Computed properties of Sr4NiO6 (R-3c)

The starting structure is a guess, made by putting other elements into another crystal's structure, and relaxing or resizing it with learned potentials.

How was it computed?
We optimised the atoms and lattice with plane-wave r2SCAN in our DFT code, keeping the symmetry. For comparison we relaxed it with PBEsol (our DFT code) and the machine-learned potential MACE-MPA-0.

Computing times, on virtual CPUs of a shared AMD EPYC server
Method | k-points | One run
r2SCAN (our DFT code) | 3×3×3 | 35 s on 1 CPU
r2SCAN (VASP) | 3×3×3 | not given
PBEsol (our DFT code) | 3×3×3 | 26 s on 1 CPU
r2SCAN+rVV10 (VASP) | 3×3×3 | not given
r2SCAN+SOC (VASP) | 3×3×3 | not given
HSE06 (our DFT code) | 2×2×2 | 64 s on 1 CPU
r2SCANh (VASP) | 2×2×2 | not given
MACE-MPA-0 | n/a | under 1 s on 1 CPU
One run is the wall time to compute the 22-atom cell from scratch, at fixed geometry with those k-points, plus any analysis of its bands, orbitals and charges, which differs between methods.

The properties listed below are for a state with no moment on Ni.

Where are the atoms?
data_Sr4NiO6
_symmetry_space_group_name_H-M 'R-3c'
_symmetry_Int_Tables_number 167
_cell_length_a 9.573
_cell_length_b 9.573
_cell_length_c 11.825
_cell_angle_alpha 90
_cell_angle_beta 90
_cell_angle_gamma 120
loop_
_atom_site_label
_atom_site_fract_x
_atom_site_fract_y
_atom_site_fract_z
O1 0.1774 0.0242 0.0948
Ni1 0 0 0
Sr1 0 0 0.25
Sr2 0 0.3715 0.25

Ni has 6 O at 1.95 Å.

What does the calculation predict?
Property | Method and value
Formation energy (eV/atom) | r2SCAN gives −2.495, PBEsol gives −2.331
Bulk modulus (GPa) | PBEsol gives 102, MACE-MPA-0 gives 80
Shear modulus (GPa) | PBEsol gives 57, MACE-MPA-0 gives 37

What is known of its stability?
At 0 K, PBEsol finds no imaginary vibration at the zone centre.